Relaxed structures: R-3m Ba3P2O8(0001) on P63/mmc MoTe2(0001)

3 cells of Ba3P2O8(0001) on 7 of MoTe2(0001), with [1-100] along [5-4-10]; the film is strained by −2.9% and −2.9% in the plane and +2.4% along its normal. The learned potential PET-MAD placed the film on the substrate, for up to three pairs of terminations. DFT then relaxed up to 6 Å on each side of the interface, with the rest of the substrate held and the rest of the film rigid, and the same atoms of each slab alone.

The interface (27 Ba, 28 Mo, 72 O, 18 P and 56 Te atoms), relaxed in r2SCAN+rVV10:
201
Lattice="-1.7729 9.2123 0 -7.0916 -6.1415 0 0 0 61.44" pbc="T T F"
Te -7.097 -2.047 6.91
Te -3.551 -2.047 6.91
Te -5.324 1.024 6.91
Te -1.778 1.024 6.91
Te -7.097 4.094 6.91
Te -3.551 4.094 6.91
Te -1.778 7.165 6.91
Mo -7.099 -4.094 8.699
Mo -5.326 -1.023 8.699
Mo -1.78 -1.023 8.699
Mo -7.099 2.048 8.699
Mo -3.553 2.048 8.699
Mo -5.326 5.119 8.699
Mo -1.78 5.119 8.699
Te -7.098 -2.047 10.493
Te -3.552 -2.047 10.493
Te -5.325 1.023 10.493
Te -1.779 1.023 10.493
Te -7.098 4.094 10.493
Te -3.552 4.094 10.493
Te -1.779 7.165 10.493
Te -7.092 -4.094 13.971
Te -5.319 -1.024 13.971
Te -1.773 -1.024 13.971
Te -7.092 2.047 13.971
Te -3.546 2.047 13.971
Te -5.319 5.118 13.971
Te -1.773 5.118 13.971
Mo -7.092 -2.047 15.766
Mo -3.546 -2.047 15.766
Mo -5.319 1.024 15.766
Mo -1.773 1.024 15.766
Mo -7.092 4.094 15.766
Mo -3.546 4.094 15.766
Mo -1.773 7.165 15.766
Te -7.092 -4.094 17.561
Te -5.319 -1.024 17.561
Te -1.773 -1.024 17.561
Te -7.092 2.047 17.561
Te -3.546 2.047 17.561
Te -5.319 5.118 17.561
Te -1.773 5.118 17.561
Te -7.092 -2.047 21.09
Te -3.546 -2.047 21.09
Te -5.319 1.024 21.09
Te -1.773 1.024 21.09
Te -7.092 4.094 21.09
Te -3.546 4.094 21.09
Te -1.773 7.165 21.09
Mo -7.092 -4.094 22.886
Mo -5.319 -1.024 22.886
Mo -1.773 -1.024 22.886
Mo -7.092 2.047 22.886
Mo -3.546 2.047 22.886
Mo -5.319 5.118 22.886
Mo -1.773 5.118 22.886
Te -7.092 -2.047 24.681
Te -3.546 -2.047 24.681
Te -5.319 1.024 24.681
Te -1.773 1.024 24.681
Te -7.092 4.094 24.681
Te -3.546 4.094 24.681
Te -1.773 7.165 24.681
Te -7.08 -4.119 28.168
Te -5.303 -1.043 28.177
Te -1.751 -1.043 28.169
Te -7.08 2.038 28.169
Te -3.521 2.035 28.17
Te -5.302 5.094 28.17
Te -1.765 5.104 28.169
Mo -7.099 -2.079 29.958
Mo -3.51 -2.079 29.96
Mo -5.302 1.027 29.955
Mo -1.755 0.999 29.968
Mo -7.079 4.082 29.969
Mo -3.532 4.077 29.969
Mo -1.755 7.147 29.968
Te -5.308 -1.039 31.69
Te -7.082 -4.111 31.773
Te -1.755 -1.047 31.77
Te -7.068 2.033 31.76
Te -3.527 2.022 31.762
Te -5.307 5.1 31.775
Te -1.754 5.105 31.768
Ba -3.371 3.924 35.144
Ba -5.135 -1.201 35.226
Ba -8.69 2.899 35.154
O -6.145 -3.722 35.601
O -7.78 -1.832 35.591
O -2.454 -0.805 35.614
O -6.824 0.933 35.599
O -4.37 1.406 35.596
O -1.507 1.952 35.583
O -6.006 3.292 35.582
O -5.042 6.047 35.606
O -2.592 6.521 35.586
P -7.511 -3.248 36.141
P -5.734 1.88 36.142
P -3.95 6.989 36.152
O -7.518 -3.247 37.682
Ba -8.1 -0.175 37.699
Ba -2.774 0.86 37.702
O -5.733 1.888 37.683
Ba -6.322 4.935 37.702
O -3.94 6.981 37.693
O -5.139 -1.197 37.792
O -8.685 2.9 37.767
O -3.368 3.918 37.765
P -5.14 -1.197 39.33
P -8.686 2.897 39.306
P -3.368 3.921 39.304
O -1.19 0.299 39.843
O -8.411 1.476 39.842
O -3.094 2.501 39.844
O -7.594 3.845 39.844
O -4.735 4.394 39.842
O -2.274 4.868 39.842
O -4.866 -2.62 39.859
O -6.509 -0.724 39.859
O -4.046 -0.248 39.86
Ba -7.504 -3.244 40.409
Ba -5.732 1.874 40.409
Ba -3.959 6.992 40.409
Ba -8.095 -0.173 42.17
Ba -2.776 0.851 42.17
Ba -6.322 4.945 42.17
O -7.211 -4.9 42.734
O -6.216 -2.163 42.733
O -3.765 -1.646 42.736
O -5.438 0.218 42.734
O -7.311 2.449 42.736
O -4.443 2.955 42.733
O -1.992 3.472 42.736
O -3.665 5.336 42.734
O -2.67 8.073 42.733
P -5.14 -1.197 43.279
P -8.686 2.897 43.279
P -3.367 3.921 43.279
O -5.141 -1.198 44.811
O -8.687 2.897 44.811
O -3.368 3.92 44.811
Ba -7.503 -3.244 44.859
O -8.096 -0.175 44.907
O -2.777 0.849 44.907
Ba -5.73 1.874 44.859
O -6.323 4.943 44.907
Ba -3.957 6.992 44.859
P -8.095 -0.174 46.439
P -2.776 0.849 46.439
P -6.322 4.944 46.439
O -5.922 -3.817 46.985
O -7.797 -1.589 46.984
O -2.478 -0.565 46.984
O -7.019 0.792 46.982
O -4.15 1.301 46.985
O -1.7 1.815 46.982
O -6.024 3.529 46.984
O -5.246 5.91 46.982
O -2.377 6.419 46.985
Ba -5.141 -1.197 47.547
Ba -8.686 2.897 47.547
Ba -3.368 3.921 47.547
Ba -7.504 -3.244 49.308
Ba -5.731 1.874 49.308
Ba -3.958 6.992 49.308
O -4.847 -2.853 49.872
O -6.72 -0.622 49.873
O -3.852 -0.115 49.871
O -1.401 0.401 49.873
O -8.393 1.241 49.872
O -3.074 2.265 49.872
O -7.398 3.979 49.871
O -4.947 4.496 49.873
O -2.079 5.003 49.871
P -8.095 -0.174 50.412
P -2.776 0.85 50.412
P -6.322 4.944 50.412
O -8.097 -0.175 51.949
O -2.778 0.849 51.949
O -6.324 4.943 51.949
O -7.503 -3.249 52.003
Ba -5.138 -1.195 52.009
O -5.73 1.869 52.003
Ba -8.684 2.899 52.009
Ba -3.366 3.923 52.009
O -3.957 6.987 52.003
P -7.503 -3.245 53.544
P -5.73 1.873 53.544
P -3.957 6.991 53.544
O -7.226 -4.656 54.1
O -6.418 -2.297 54.094
O -3.546 -1.752 54.096
O -5.453 0.462 54.1
O -7.091 2.342 54.096
O -4.645 2.821 54.094
O -1.773 3.366 54.096
O -3.68 5.579 54.1
O -2.872 7.939 54.094
Ba -8.095 -0.174 54.572
Ba -2.776 0.849 54.572
Ba -6.322 4.944 54.572

The strained slab of R-3m Ba3P2O8(0001) alone (27 Ba, 72 O and 18 P atoms), relaxed in r2SCAN+rVV10:
117
Lattice="-1.7729 9.2123 0 -7.0916 -6.1415 0 0 0 33.6" pbc="T T F"
Ba -5.14 -1.2 7.104
Ba -8.685 2.895 7.104
Ba -3.367 3.918 7.104
O -6.143 -3.718 7.55
O -4.37 1.4 7.55
O -2.597 6.518 7.55
O -7.776 -1.832 7.552
O -2.458 -0.809 7.552
O -6.82 0.928 7.551
O -1.501 1.952 7.551
O -6.003 3.286 7.552
O -5.047 6.046 7.55
P -7.503 -3.247 8.103
P -5.731 1.871 8.103
P -3.958 6.989 8.103
O -7.503 -3.248 9.643
Ba -8.095 -0.175 9.648
Ba -2.776 0.848 9.648
O -5.729 1.869 9.643
Ba -6.322 4.943 9.648
O -3.957 6.987 9.643
O -5.138 -1.201 9.709
O -8.684 2.893 9.709
O -3.366 3.917 9.709
P -5.139 -1.2 11.249
P -8.685 2.895 11.249
P -3.366 3.918 11.249
O -4.865 -2.62 11.787
O -6.507 -0.727 11.786
O -4.046 -0.252 11.786
O -1.188 0.297 11.786
O -8.411 1.474 11.787
O -3.092 2.498 11.787
O -7.592 3.843 11.786
O -4.734 4.391 11.786
O -2.273 4.866 11.786
Ba -7.503 -3.247 12.348
Ba -5.731 1.871 12.348
Ba -3.958 6.989 12.348
Ba -8.094 -0.175 14.109
Ba -2.775 0.848 14.109
Ba -6.321 4.942 14.109
O -7.21 -4.903 14.673
O -6.215 -2.165 14.672
O -3.764 -1.648 14.675
O -5.437 0.215 14.673
O -7.31 2.446 14.675
O -4.442 2.953 14.672
O -1.991 3.47 14.675
O -3.664 5.333 14.673
O -2.669 8.071 14.672
P -5.139 -1.2 15.218
P -8.685 2.895 15.218
P -3.366 3.918 15.218
Ba -7.502 -3.247 16.798
O -5.14 -1.2 16.75
O -8.095 -0.177 16.846
O -2.776 0.846 16.846
Ba -5.729 1.871 16.798
O -8.686 2.894 16.75
O -3.367 3.918 16.75
O -6.322 4.941 16.846
Ba -3.956 6.989 16.798
P -8.094 -0.177 18.378
P -2.776 0.847 18.378
P -6.321 4.941 18.378
O -5.921 -3.82 18.924
O -7.796 -1.592 18.923
O -2.477 -0.568 18.923
O -7.018 0.789 18.92
O -4.149 1.298 18.924
O -1.699 1.813 18.92
O -6.023 3.526 18.923
O -5.245 5.907 18.92
O -2.376 6.416 18.924
Ba -5.139 -1.2 19.486
Ba -8.685 2.895 19.486
Ba -3.367 3.918 19.486
Ba -7.503 -3.246 21.247
Ba -5.73 1.872 21.247
Ba -3.957 6.99 21.247
O -4.846 -2.855 21.811
O -6.719 -0.625 21.812
O -3.851 -0.118 21.809
O -1.4 0.399 21.812
O -8.392 1.239 21.811
O -3.073 2.263 21.811
O -7.397 3.976 21.809
O -4.946 4.493 21.812
O -2.078 5 21.809
P -8.094 -0.176 22.35
P -2.775 0.848 22.35
P -6.321 4.942 22.35
O -7.502 -3.251 23.942
Ba -5.138 -1.198 23.948
O -8.095 -0.177 23.888
O -2.777 0.846 23.888
O -5.729 1.867 23.942
Ba -8.683 2.896 23.948
Ba -3.365 3.92 23.948
O -6.323 4.941 23.888
O -3.956 6.984 23.942
P -7.502 -3.247 25.483
P -5.729 1.871 25.483
P -3.956 6.989 25.483
O -7.225 -4.659 26.039
O -6.417 -2.299 26.033
O -3.545 -1.755 26.035
O -5.452 0.459 26.039
O -7.09 2.34 26.035
O -4.644 2.819 26.033
O -1.772 3.363 26.035
O -3.679 5.577 26.039
O -2.871 7.936 26.033
Ba -8.094 -0.177 26.511
Ba -2.775 0.847 26.511
Ba -6.321 4.941 26.511
